Relaxed structures from a DFT study of these cases:
- tetrakis(dimethylamido)hafnium adsorbed on a full inhibitor layer of trimethoxy(propyl)silane (bound by Si(nPr)(OMe)3 → SiC5H13O2* + CH2O* + ½ H2; 2.0 per nm²), less one molecule per cell, on bare W(110)
- the reaction [CH2O]* + Hf(NMe2)4 → NMe2* + [CH2O]Hf(NMe2)3* (Hf(NMe2)4 = tetrakis(dimethylamido)hafnium) at a full inhibitor layer of trimethoxy(propyl)silane (bound by Si(nPr)(OMe)3 → SiC5H13O2* + CH2O* + ½ H2; 2.0 per nm²) on bare W(110)
- the reaction Hf(NMe2)4 → C8H23HfN4* + H* (by C-H scission; Hf(NMe2)4 = tetrakis(dimethylamido)hafnium) at a full inhibitor layer of trimethoxy(propyl)silane (bound by Si(nPr)(OMe)3 → SiC5H13O2* + CH2O* + ½ H2; 2.0 per nm²), less one molecule per cell, on bare W(110)
- the reaction Hf(NMe2)4 → Hf(NMe2)3* + NMe2* (Hf(NMe2)4 = tetrakis(dimethylamido)hafnium) at a full inhibitor layer of trimethoxy(propyl)silane (bound by Si(nPr)(OMe)3 → SiC5H13O2* + CH2O* + ½ H2; 2.0 per nm²) on bare W(110)
- the reaction Hf(NMe2)4 → C8H23HfN4* + H* (by C-H scission; Hf(NMe2)4 = tetrakis(dimethylamido)hafnium) at a full inhibitor layer of trimethoxy(propyl)silane (bound by Si(nPr)(OMe)3 → SiC5H13O2* + CH2O* + ½ H2; 2.0 per nm²) on bare W(110)
- tetrakis(dimethylamido)hafnium adsorbed on a full inhibitor layer of trimethoxy(propyl)silane (bound by Si(nPr)(OMe)3 → SiC5H13O2* + CH2O* + ½ H2; 2.0 per nm²) on bare W(110)

They can include metastable forms and reference structures, such as a clean host or a free molecule. Learned potentials proposed many of the starting structures, and made any amorphous part.

A slab (C26H69HfN4O9Si3W84), relaxed in r2SCAN+rVV10 with the first 42 atoms held:
196
Lattice="12.9382 0 0 -5.9863 11.47 0 0 0 30" pbc="T T F"
W 3.862 0.273 6
W 11.586 0.819 6
W 6.373 1.365 6
W 1.159 1.912 6
W 8.883 2.458 6
W 3.669 3.004 6
W -1.545 3.55 6
W 6.179 4.096 6
W 0.965 4.643 6
W 8.69 5.189 6
W 3.476 5.735 6
W -1.738 6.281 6
W 5.986 6.827 6
W 0.772 7.374 6
W 8.497 7.92 6
W 3.283 8.466 6
W -1.931 9.012 6
W 5.793 9.558 6
W 0.579 10.104 6
W -4.635 10.651 6
W 3.09 11.197 6
W 0 0 8.235
W 7.724 0.546 8.235
W 2.51 1.092 8.235
W 10.235 1.639 8.235
W 5.021 2.185 8.235
W -0.193 2.731 8.235
W 7.531 3.277 8.235
W 2.317 3.823 8.235
W 10.042 4.37 8.235
W 4.828 4.916 8.235
W -0.386 5.462 8.235
W 7.338 6.008 8.235
W 2.124 6.554 8.235
W -3.09 7.101 8.235
W 4.635 7.647 8.235
W -0.579 8.193 8.235
W 7.145 8.739 8.235
W 1.931 9.285 8.235
W -3.283 9.832 8.235
W 4.441 10.378 8.235
W -0.772 10.924 8.235
W 0.959 4.634 10.448
W -4.624 10.648 10.404
W 3.874 0.272 10.476
W 11.588 0.819 10.462
W 6.372 1.357 10.479
W 1.152 1.93 10.481
W 8.869 2.463 10.471
W 3.664 2.985 10.476
W -1.549 3.545 10.508
W 6.174 4.1 10.476
W 8.69 5.188 10.484
W 3.481 5.725 10.469
W -1.73 6.284 10.47
W 5.978 6.834 10.462
W 0.795 7.367 10.461
W 8.501 7.909 10.469
W 3.294 8.493 10.498
W -1.916 9.008 10.471
W 5.784 9.564 10.456
W 0.585 10.099 10.496
W 3.083 11.208 10.505
W 7.715 0.512 12.634
W 2.461 1.076 12.648
W 7.458 3.279 12.645
W 10.025 4.427 12.629
W 4.851 4.928 12.598
W 2.137 6.552 12.581
W -0.516 8.117 12.635
W 7.185 8.763 12.597
W -3.299 9.841 12.604
W 6.96 11.411 12.559
W 10.194 1.647 12.744
W 4.994 2.144 12.696
W -0.203 2.765 12.689
W 2.351 3.774 12.744
W -0.381 5.433 12.729
W 7.342 6.041 12.714
W -3.084 7.191 12.673
W 4.627 7.642 12.685
W -0.776 10.912 12.668
W 1.952 9.292 12.76
W 4.465 10.416 12.79
H 3.148 5.183 13.686
O 11.67 1.918 14.336
C -1.983 8.646 14.323
O -2.085 10.07 14.29
C 11.731 0.493 14.382
O 8.569 6.594 14.388
H -0.092 0.233 14.518
C 7.458 7.443 14.461
H -0.585 4.884 14.576
H -0.89 8.432 14.615
H 7.757 8.535 14.598
Si 9.088 2.61 14.814
C -0.66 6.07 14.807
O 2.463 0.999 14.871
O 4.702 2.289 14.92
Si 2.988 2.652 14.916
O 7.451 3.124 14.866
O 4.488 7.673 14.912
Si 3.899 9.286 14.931
O 9.86 4.114 14.989
H -1.712 6.255 14.98
H 1.894 6.813 15.08
O 2.182 9.078 15.063
H -2.549 8.225 15.159
H 11.296 0.142 15.313
H 6.802 7.167 15.281
H 5.903 4.307 15.431
H -4.352 10.689 15.411
H 3.961 5.79 15.517
H 4.757 0.332 15.625
H 6.29 1.232 15.639
C 6.926 4.118 15.747
H 7.511 5.036 15.676
H 1.722 5.145 15.661
H 0.347 9.687 15.727
C 5.219 1.303 15.819
C 1.939 0.156 15.881
C 1.466 6.184 15.883
C 4.46 6.675 15.911
H 1.623 10.893 15.92
N 0.045 6.384 15.964
C 1.398 9.823 15.988
H 6.526 9.874 16.093
H 9.264 0.662 16.17
H 9.684 5.792 16.173
H 5.475 6.396 16.203
C 9.998 4.753 16.252
H 1.074 0.623 16.366
C 9.366 1.708 16.467
H -1.901 4.69 16.577
H -3.283 11.412 16.633
H 10.43 1.834 16.711
C 4.45 9.737 16.699
C 2.675 2.992 16.781
H 6.938 3.738 16.771
H 1.94 6.493 16.82
H 3.936 7.042 16.795
H 5.031 1.612 16.853
H 1.635 3.319 16.887
H -3.545 8.934 16.942
H 4.197 10.769 16.935
H 9.381 4.258 17
H 1.578 9.457 17.003
C 5.948 9.533 16.959
H 6.169 8.466 17.054
H -1.833 9.306 17.15
H 2.707 2.005 17.259
H 3.413 4.95 17.322
H -0.468 3.455 17.387
H 4.633 3.707 17.378
H 3.866 9.137 17.412
H 7.463 1.746 17.498
C 3.581 3.911 17.6
C 8.52 1.905 17.731
C -2.709 8.881 17.657
Hf -0.606 6.723 17.913
H 8.456 6.896 17.953
H 8.593 2.932 18.104
N -2.467 7.522 18.093
H 6.268 11.34 18.113
C 6.427 10.262 18.21
H 7.492 10.095 18.394
C -0.621 3.548 18.464
H -2.96 9.544 18.502
H 2.802 11.386 18.563
H -1.57 3.048 18.711
C 9.283 6.941 18.681
C 8.926 0.958 18.858
N -0.638 4.934 18.876
H 0.183 2.986 18.963
H 9.482 5.924 19.027
H 2.155 6.403 19.041
N 0.677 7.905 18.978
H 9.981 1.085 19.115
C 3.343 3.765 19.101
H 2.792 8.058 19.07
H 5.875 9.928 19.093
H -0.588 9.564 19.234
H 1.137 9.956 19.243
H 3.537 2.74 19.429
H 2.304 3.999 19.35
C 1.967 7.413 19.416
H 8.926 7.532 19.538
C 0.393 9.204 19.548
H 3.987 4.431 19.681
H 8.334 1.132 19.76
C -0.794 5.045 20.318
H 2.033 7.37 20.514
H -0.831 6.094 20.63
H 0.402 9.175 20.648
H -1.723 4.563 20.658
H 0.04 4.57 20.855

A slab (C18H45O9Si3W84), relaxed in r2SCAN+rVV10 with the first 42 atoms held:
159
Lattice="12.9382 0 0 -5.9863 11.47 0 0 0 27.5" pbc="T T F"
W 3.862 0.273 6
W 11.586 0.819 6
W 6.373 1.365 6
W 1.159 1.912 6
W 8.883 2.458 6
W 3.669 3.004 6
W -1.545 3.55 6
W 6.179 4.096 6
W 0.965 4.643 6
W 8.69 5.189 6
W 3.476 5.735 6
W -1.738 6.281 6
W 5.986 6.827 6
W 0.772 7.374 6
W 8.497 7.92 6
W 3.283 8.466 6
W -1.931 9.012 6
W 5.793 9.558 6
W 0.579 10.104 6
W -4.635 10.651 6
W 3.09 11.197 6
W 0 0 8.235
W 7.724 0.546 8.235
W 2.51 1.092 8.235
W 10.235 1.639 8.235
W 5.021 2.185 8.235
W -0.193 2.731 8.235
W 7.531 3.277 8.235
W 2.317 3.823 8.235
W 10.042 4.37 8.235
W 4.828 4.916 8.235
W -0.386 5.462 8.235
W 7.338 6.008 8.235
W 2.124 6.554 8.235
W -3.09 7.101 8.235
W 4.635 7.647 8.235
W -0.579 8.193 8.235
W 7.145 8.739 8.235
W 1.931 9.285 8.235
W -3.283 9.832 8.235
W 4.441 10.378 8.235
W -0.772 10.924 8.235
W 0.953 4.64 10.441
W 0.805 7.38 10.446
W -4.622 10.644 10.412
W 3.873 0.273 10.484
W 11.587 0.815 10.458
W 6.373 1.362 10.486
W 1.15 1.924 10.475
W 8.869 2.467 10.476
W 3.667 2.985 10.476
W -1.554 3.528 10.491
W 6.172 4.101 10.484
W 8.691 5.19 10.49
W 3.48 5.73 10.47
W -1.738 6.279 10.465
W 5.977 6.832 10.466
W 8.497 7.904 10.48
W 3.294 8.494 10.498
W -1.926 9.002 10.47
W 5.784 9.559 10.462
W 0.581 10.108 10.493
W 3.079 11.208 10.499
W 7.711 0.514 12.64
W 10.091 4.431 12.644
W 4.808 4.919 12.601
W -0.354 5.422 12.602
W 2.124 6.519 12.579
W -0.53 8.118 12.602
W 7.181 8.749 12.609
W -3.301 9.827 12.618
W 6.963 11.408 12.561
W 2.46 1.069 12.669
W 10.197 1.636 12.733
W 4.988 2.167 12.714
W -0.204 2.757 12.684
W 7.481 3.281 12.661
W 2.316 3.806 12.704
W 7.351 6.026 12.711
W -3.046 7.171 12.731
W 4.599 7.624 12.685
W 1.941 9.292 12.746
W -0.785 10.92 12.673
W 4.455 10.413 12.787
O 11.677 1.903 14.321
O -2.026 9.982 14.271
C 11.721 0.474 14.381
O 8.538 6.563 14.405
C -1.939 8.537 14.353
H -0.106 0.201 14.536
C 7.413 7.393 14.478
H -0.833 8.303 14.601
H 7.686 8.485 14.644
Si 9.188 2.707 14.815
O 2.538 0.996 14.857
Si 2.938 2.708 14.86
O 7.564 3.247 14.893
O 9.986 4.226 14.882
O 4.444 7.66 14.904
Si 3.856 9.275 14.91
O 4.666 2.429 14.967
O 2.141 9.015 15.032
H -2.461 8.18 15.246
H 11.264 0.137 15.307
H 6.243 4.753 15.277
H 6.725 7.081 15.263
H 4.04 5.7 15.356
H -4.152 10.643 15.45
H -0.963 4.328 15.459
H 4.833 0.479 15.681
H 0.306 9.633 15.707
H 6.286 1.499 15.799
C 7.052 4.236 15.796
C -1.949 4.677 15.788
H -1.963 5.768 15.784
C 4.015 6.679 15.84
H 1.565 10.868 15.795
C 2.042 0.152 15.884
C 5.201 1.484 15.902
C 1.358 9.8 15.933
H 7.835 4.951 16.055
H 2.987 6.882 16.146
H 6.45 9.908 16.058
H 1.693 5.126 16.249
H 1.124 0.56 16.316
H 9.185 0.858 16.362
C 9.513 1.894 16.489
H 1.201 2.663 16.46
H 10.603 1.844 16.608
C 2.215 3.077 16.58
H 2.79 0.044 16.674
H 6.663 3.741 16.686
H 4.675 6.694 16.714
C 4.376 9.735 16.683
H -2.161 4.304 16.793
H 4.917 1.774 16.919
C 5.881 9.562 16.928
H 4.084 10.756 16.936
H 6.116 8.497 17.015
H 1.575 9.506 16.963
C 2.064 4.507 17.072
H 2.695 2.457 17.349
H 3.043 4.906 17.354
H 3.817 9.093 17.378
H 7.802 2.282 17.746
C 8.884 2.443 17.774
H 9.022 3.526 17.853
H 0.124 4.251 17.997
H 6.192 11.373 18.075
C 6.366 10.298 18.171
C 1.118 4.62 18.263
H 7.435 10.144 18.341
H 1.013 5.654 18.601
H 9.312 0.686 18.974
C 9.457 1.769 19.016
H 10.533 1.95 19.092
H 1.472 4.024 19.108
H 5.83 9.96 19.062
H 8.988 2.138 19.931

A slab (C26H69HfN4O9Si3W84), relaxed in r2SCAN+rVV10 with the first 42 atoms held:
196
Lattice="12.9382 0 0 -5.9863 11.47 0 0 0 30" pbc="T T F"
W 3.862 0.273 6
W 11.586 0.819 6
W 6.373 1.365 6
W 1.159 1.912 6
W 8.883 2.458 6
W 3.669 3.004 6
W -1.545 3.55 6
W 6.179 4.096 6
W 0.965 4.643 6
W 8.69 5.189 6
W 3.476 5.735 6
W -1.738 6.281 6
W 5.986 6.827 6
W 0.772 7.374 6
W 8.497 7.92 6
W 3.283 8.466 6
W -1.931 9.012 6
W 5.793 9.558 6
W 0.579 10.104 6
W -4.635 10.651 6
W 3.09 11.197 6
W 0 0 8.235
W 7.724 0.546 8.235
W 2.51 1.092 8.235
W 10.235 1.639 8.235
W 5.021 2.185 8.235
W -0.193 2.731 8.235
W 7.531 3.277 8.235
W 2.317 3.823 8.235
W 10.042 4.37 8.235
W 4.828 4.916 8.235
W -0.386 5.462 8.235
W 7.338 6.008 8.235
W 2.124 6.554 8.235
W -3.09 7.101 8.235
W 4.635 7.647 8.235
W -0.579 8.193 8.235
W 7.145 8.739 8.235
W 1.931 9.285 8.235
W -3.283 9.832 8.235
W 4.441 10.378 8.235
W -0.772 10.924 8.235
W 3.87 0.27 10.449
W 5.996 6.84 10.428
W -4.602 10.646 10.442
W 11.596 0.819 10.467
W 6.377 1.363 10.484
W 1.153 1.912 10.492
W 8.86 2.451 10.48
W 3.652 3.001 10.46
W -1.575 3.524 10.486
W 6.181 4.119 10.458
W 0.956 4.626 10.493
W 8.701 5.194 10.509
W 3.477 5.737 10.473
W -1.733 6.273 10.482
W 0.781 7.372 10.456
W 8.497 7.901 10.47
W 3.271 8.473 10.484
W -1.926 8.998 10.475
W 5.785 9.565 10.464
W 0.593 10.115 10.49
W 3.1 11.208 10.487
W 4.996 2.223 12.542
W 4.833 4.95 12.582
W -0.371 5.427 12.594
W 7.191 8.736 12.62
W 1.954 9.284 12.616
W -3.252 9.85 12.584
W 6.977 11.416 12.579
W 2.502 1.06 12.684
W 10.161 1.605 12.734
W 7.481 3.317 12.653
W 2.333 3.835 12.676
W 10.102 4.376 12.665
W 7.344 6.036 12.694
W 2.109 6.55 12.707
W 4.616 7.668 12.662
W -0.584 8.222 12.653
W 4.47 10.386 12.69
W -0.761 10.914 12.679
W 7.678 0.536 12.764
W -0.213 2.714 12.791
W -3.023 7.15 12.797
C 11.595 0.234 14.338
O 11.452 1.667 14.401
O 8.493 6.523 14.416
N 6.214 0.157 14.482
C 7.413 7.419 14.467
H 12.689 0.011 14.604
H 5.473 2.192 14.573
H -0.721 8.009 14.609
C -1.842 7.718 14.661
H 7.758 8.488 14.652
O 7.525 3.266 14.834
O 2.299 1.23 14.899
Si 1.2 2.578 14.868
Si 9.101 2.569 14.863
O 2.36 3.823 14.94
O 2.292 6.483 14.874
O 9.991 4.018 14.967
Si 3.674 7.525 14.98
H -1.751 6.718 15.092
H 0.908 9.727 15.133
C 5.55 1.258 15.173
H 4.347 4.228 15.166
H 6.327 4.859 15.241
H 6.69 7.128 15.224
H 5.075 11.227 15.162
H 0.417 5.815 15.31
H 4.559 0.964 15.514
C 0.367 10.588 15.509
O 2.787 8.848 15.552
H -2.882 10.946 15.56
H -4.637 10.992 15.64
O -2.392 8.572 15.665
C 2.256 0.12 15.79
C 3.51 3.865 15.768
C 7.033 4.218 15.773
C 1.214 6.391 15.791
H -0.63 10.251 15.836
H 3.207 10.831 15.784
H 6.133 1.594 16.042
H -1.429 4.898 16.026
C 10.437 4.711 16.122
H 0.85 7.382 16.072
H 3.753 2.873 16.153
H 7.842 4.838 16.155
H 9.903 5.659 16.212
C 3.328 9.887 16.321
H 0.895 10.983 16.388
H -0.548 3.05 16.465
H 5.152 6.112 16.473
H 4.394 9.737 16.536
H 8.223 1.093 16.56
C 8.986 1.878 16.632
C 0.379 2.484 16.567
H 6.527 3.698 16.594
H 3.335 4.551 16.596
C 4.591 7.042 16.595
H 0.052 1.448 16.724
H 1.547 5.858 16.681
H 5.36 7.818 16.718
H 2.303 0.471 16.82
H 8.075 7.16 16.855
H 10.656 0.546 17.01
H 10.259 4.112 17.019
H 8.487 2.687 17.186
H 2.803 9.963 17.28
C 10.142 1.38 17.492
H 10.898 2.158 17.588
H 1.436 4.025 17.645
Hf -2.19 8.676 17.635
C 1.141 2.983 17.796
H 2.934 7.732 17.802
H -0.735 11.4 17.845
H 2.075 2.426 17.928
C 3.74 6.998 17.872
C 8.095 7.023 17.936
H 3.24 6.027 17.952
H 3.916 1.057 18.073
H -0.94 5.949 18.135
H 7.962 5.949 18.147
H 7.225 7.54 18.364
C 4.385 0.143 18.476
N -3.606 7.518 18.485
N -0.473 7.974 18.495
N -2.52 10.497 18.515
H 0.743 6.246 18.594
H 8.908 0.197 18.838
C -0.294 6.562 18.77
C 9.679 0.971 18.886
H 1.773 0.215 18.973
H -0.597 3.485 18.994
C 0.316 2.888 19.075
H 5.021 8.216 19.127
H 1.493 8.507 19.065
H 0.328 9.836 19.071
C 4.526 7.24 19.154
H 0.013 1.856 19.273
H 5.299 6.48 19.296
C 0.448 8.771 19.28
H 9.249 1.826 19.415
H -4.356 9.971 19.393
C -3.661 10.811 19.353
H 4.755 0.393 19.482
H 10.504 0.586 19.491
H -0.528 6.316 19.819
H 0.874 3.248 19.943
C -3.505 7.253 19.909
H 3.871 7.224 20.03
H 9.431 6.173 20.117
H -2.583 7.673 20.321
H 0.295 8.625 20.361
H -3.354 11.054 20.382
H 8.59 7.695 20.46

A slab (C26H69HfN4O9Si3W84), relaxed in r2SCAN+rVV10 with the first 42 atoms held:
196
Lattice="12.9382 0 0 -5.9863 11.47 0 0 0 30" pbc="T T F"
W 3.862 0.273 6
W 11.586 0.819 6
W 6.373 1.365 6
W 1.159 1.912 6
W 8.883 2.458 6
W 3.669 3.004 6
W -1.545 3.55 6
W 6.179 4.096 6
W 0.965 4.643 6
W 8.69 5.189 6
W 3.476 5.735 6
W -1.738 6.281 6
W 5.986 6.827 6
W 0.772 7.374 6
W 8.497 7.92 6
W 3.283 8.466 6
W -1.931 9.012 6
W 5.793 9.558 6
W 0.579 10.104 6
W -4.635 10.651 6
W 3.09 11.197 6
W 0 0 8.235
W 7.724 0.546 8.235
W 2.51 1.092 8.235
W 10.235 1.639 8.235
W 5.021 2.185 8.235
W -0.193 2.731 8.235
W 7.531 3.277 8.235
W 2.317 3.823 8.235
W 10.042 4.37 8.235
W 4.828 4.916 8.235
W -0.386 5.462 8.235
W 7.338 6.008 8.235
W 2.124 6.554 8.235
W -3.09 7.101 8.235
W 4.635 7.647 8.235
W -0.579 8.193 8.235
W 7.145 8.739 8.235
W 1.931 9.285 8.235
W -3.283 9.832 8.235
W 4.441 10.378 8.235
W -0.772 10.924 8.235
W 3.867 0.268 10.447
W 5.992 6.84 10.44
W -4.604 10.646 10.446
W 11.601 0.816 10.463
W 6.372 1.365 10.478
W 1.156 1.913 10.493
W 8.857 2.456 10.468
W 3.653 3.002 10.47
W -1.572 3.529 10.476
W 6.18 4.121 10.46
W 0.963 4.629 10.502
W 8.699 5.196 10.508
W 3.478 5.737 10.486
W -1.731 6.274 10.481
W 0.784 7.368 10.455
W 8.496 7.901 10.472
W 3.275 8.466 10.487
W -1.928 8.998 10.473
W 5.782 9.561 10.469
W 0.588 10.113 10.478
W 3.102 11.207 10.474
W 4.994 2.215 12.545
W 4.835 4.949 12.597
W -0.364 5.431 12.597
W 7.192 8.731 12.626
W 1.942 9.289 12.576
W -3.25 9.847 12.586
W 6.968 11.409 12.583
W 7.685 0.544 12.728
W 2.506 1.059 12.684
W 10.162 1.609 12.682
W 7.476 3.304 12.652
W 2.333 3.842 12.7
W 10.104 4.379 12.657
W 7.349 6.031 12.702
W 2.116 6.567 12.749
W 4.614 7.662 12.703
W -0.584 8.214 12.65
W 4.465 10.383 12.689
W -0.745 10.901 12.673
W -0.213 2.711 12.777
W -3.024 7.151 12.795
C 11.575 0.224 14.34
O 11.439 1.662 14.35
O 8.509 6.522 14.422
N 6.346 0.047 14.462
C 7.433 7.421 14.472
H -0.721 7.997 14.593
H 7.783 8.491 14.648
H 5.471 1.994 14.668
C -1.848 7.737 14.651
H 6.642 11.458 14.693
Si 9.132 2.583 14.808
O 2.272 1.202 14.872
Si 1.157 2.541 14.866
O 7.54 3.2 14.858
O 2.303 6.604 14.93
O 2.321 3.786 14.99
O 9.974 4.055 14.952
H 1.339 9.692 14.96
H -1.785 6.744 15.104
Si 3.818 7.417 15.128
H 4.956 11.246 15.112
H 4.329 4.087 15.21
H 6.543 4.934 15.224
H 6.716 7.14 15.239
C 5.683 1.079 15.251
H 0.447 5.939 15.441
C 0.728 10.471 15.417
H -2.863 10.924 15.484
O -2.362 8.633 15.641
H 4.747 0.704 15.67
C 2.316 0.118 15.792
C 3.501 3.66 15.779
C 7.065 4.164 15.791
C 1.201 6.628 15.828
H -0.172 9.987 15.836
H -4.6 11.005 15.763
H -1.318 4.848 15.887
H 0.787 7.633 15.901
H 3.723 2.612 15.981
O 3.277 8.782 15.98
H 6.32 1.427 16.075
C -2.37 4.639 16.099
H 8.967 0.636 16.176
H 1.312 10.89 16.25
H 7.888 4.619 16.339
H -2.893 5.568 16.347
H 5.136 5.617 16.29
H 5.197 9.538 16.313
C 9.318 1.641 16.439
H -0.672 2.805 16.451
H 6.372 3.68 16.485
H 10.388 1.527 16.645
C 0.316 2.358 16.556
C 4.699 6.559 16.607
H 0.123 1.292 16.736
H 3.365 4.197 16.714
H 2.484 0.495 16.8
H 1.523 6.303 16.814
H 5.559 7.199 16.839
C 4.199 9.493 16.774
H 10.508 3.954 16.947
H 8.108 7.006 16.851
H 3.842 10.514 16.91
H 7.52 2.15 17.543
H 1.21 4.032 17.574
Hf -2.16 8.676 17.613
C 8.597 2.075 17.72
H 3.029 5.748 17.744
C 1.014 2.972 17.769
H 4.313 9.046 17.769
H 1.996 2.512 17.929
C 3.938 6.327 17.92
C 8.106 6.992 17.94
H -0.49 11.35 17.852
H 8.914 3.077 18.031
H 4.218 1.069 18.102
H 1.619 8.148 18.187
H 8 5.945 18.269
H 3.593 7.277 18.335
H 7.211 7.527 18.293
H 0.635 9.601 18.254
N -0.469 7.808 18.352
C 4.64 0.122 18.484
N -3.628 7.588 18.456
N -2.327 10.53 18.487
H 8.453 0.101 18.609
H 5.101 4.618 18.581
H 0.481 5.929 18.596
C 0.722 8.584 18.645
H -1.285 5.901 18.69
C 8.834 1.094 18.864
H -0.793 3.318 18.914
C -0.399 6.488 18.943
H 2.051 0.357 18.955
C 0.182 2.838 19.04
C 4.767 5.587 18.966
H 9.901 0.992 19.076
H 5.659 6.153 19.24
H 0 1.786 19.276
H -4.22 10.119 19.315
C -3.459 10.901 19.316
H 5.018 0.328 19.498
H 0.897 8.661 19.729
H 8.336 1.417 19.781
H 0.674 3.297 19.901
H 4.192 5.403 19.877
C -3.542 7.477 19.901
H -0.327 6.536 20.042
H 9.444 6.426 20.22
H -2.646 7.98 20.281
H 8.526 7.935 20.394
H -3.158 11.086 20.359

A slab (C18H45O9Si3W84), relaxed in r2SCAN+rVV10 with the first 42 atoms held:
159
Lattice="12.9382 0 0 -5.9863 11.47 0 0 0 27.5" pbc="T T F"
W 3.862 0.273 6
W 11.586 0.819 6
W 6.373 1.365 6
W 1.159 1.912 6
W 8.883 2.458 6
W 3.669 3.004 6
W -1.545 3.55 6
W 6.179 4.096 6
W 0.965 4.643 6
W 8.69 5.189 6
W 3.476 5.735 6
W -1.738 6.281 6
W 5.986 6.827 6
W 0.772 7.374 6
W 8.497 7.92 6
W 3.283 8.466 6
W -1.931 9.012 6
W 5.793 9.558 6
W 0.579 10.104 6
W -4.635 10.651 6
W 3.09 11.197 6
W 0 0 8.235
W 7.724 0.546 8.235
W 2.51 1.092 8.235
W 10.235 1.639 8.235
W 5.021 2.185 8.235
W -0.193 2.731 8.235
W 7.531 3.277 8.235
W 2.317 3.823 8.235
W 10.042 4.37 8.235
W 4.828 4.916 8.235
W -0.386 5.462 8.235
W 7.338 6.008 8.235
W 2.124 6.554 8.235
W -3.09 7.101 8.235
W 4.635 7.647 8.235
W -0.579 8.193 8.235
W 7.145 8.739 8.235
W 1.931 9.285 8.235
W -3.283 9.832 8.235
W 4.441 10.378 8.235
W -0.772 10.924 8.235
W 6 6.831 10.436
W -4.624 10.651 10.427
W 3.865 0.26 10.476
W 11.59 0.824 10.464
W 6.366 1.362 10.472
W 1.159 1.92 10.496
W 8.864 2.468 10.466
W 3.66 2.998 10.471
W -1.57 3.527 10.487
W 6.181 4.121 10.469
W 0.96 4.627 10.496
W 8.698 5.189 10.504
W 3.484 5.734 10.478
W -1.733 6.268 10.473
W 0.803 7.372 10.454
W 8.503 7.907 10.481
W 3.274 8.471 10.482
W -1.928 9.001 10.473
W 5.782 9.563 10.461
W 0.568 10.113 10.479
W 3.079 11.195 10.486
W 7.693 0.529 12.63
W 5.004 2.156 12.58
W 4.831 4.933 12.594
W -0.381 5.431 12.616
W -0.537 8.133 12.595
W 7.185 8.733 12.628
W -3.306 9.837 12.634
W -5.941 11.416 12.572
W 2.509 1.096 12.691
W 10.192 1.606 12.692
W 7.468 3.29 12.657
W 2.341 3.86 12.699
W 10.092 4.4 12.664
W 7.338 6.04 12.718
W 2.12 6.547 12.704
W -3.05 7.162 12.739
W 4.599 7.683 12.661
W 1.926 9.319 12.693
W 4.49 10.393 12.678
W -0.796 10.94 12.696
W -0.211 2.718 12.797
C 11.601 0.224 14.344
C -1.941 8.529 14.35
O -2.034 9.972 14.277
O 11.435 1.656 14.383
O 8.542 6.552 14.418
C 7.428 7.399 14.495
H 12.69 0.016 14.632
H -0.822 8.323 14.579
H 7.716 8.49 14.659
Si 9.084 2.569 14.814
O 2.314 9.242 14.848
O 2.308 1.245 14.893
Si 1.22 2.586 14.89
O 7.471 3.151 14.905
O 9.904 4.07 14.897
O 2.282 6.628 14.948
Si 3.451 7.911 14.855
O 2.341 3.879 14.973
H 5.061 11.214 15.161
H 6.31 4.792 15.28
H 6.744 7.09 15.285
H -2.439 8.166 15.254
H 4.206 3.088 15.442
H 0.514 5.741 15.435
H 4.053 4.864 15.458
H 1.662 11.042 15.569
C 3.553 3.925 15.714
H 4.047 0.577 15.759
C 7.013 4.154 15.82
H -1.301 4.693 15.808
C 1.165 6.527 15.822
H 0.605 7.465 15.856
C 1.668 9.99 15.867
C 2.983 0.643 15.995
C -2.381 4.747 15.962
H -2.704 5.789 15.953
H 0.628 9.665 15.972
H -3.393 11.104 16.148
H 9.554 0.627 16.212
H 7.845 4.769 16.168
H -0.667 2.702 16.406
C 9.411 1.684 16.46
H 5.236 7.61 16.503
C 0.37 2.41 16.581
C 4.252 8.087 16.574
H 6.513 3.666 16.658
H 4.48 9.161 16.669
H 0.321 1.334 16.803
H 10.383 2.012 16.844
H 3.334 3.909 16.786
H 1.506 6.261 16.823
H 2.199 9.869 16.813
H 2.829 1.244 16.893
H 10.293 4.284 16.917
H 7.383 1.472 17.184
C 8.363 1.778 17.569
H 1.012 4.227 17.554
C 0.889 3.169 17.803
H 3.46 6.502 17.801
H 8.247 2.817 17.893
C 3.574 7.59 17.854
H 2.56 7.993 17.942
H 1.883 2.811 18.092
H 2.861 11.344 18.492
H -1.044 3.425 18.749
C 8.735 0.923 18.776
C -0.053 3.033 18.995
H 5.383 7.568 19.049
C 4.364 7.956 19.106
H 9.688 1.248 19.2
H 4.433 9.041 19.214
H -0.177 1.984 19.272
H 7.978 0.98 19.562
H 0.312 3.572 19.871
H 3.902 7.557 20.011
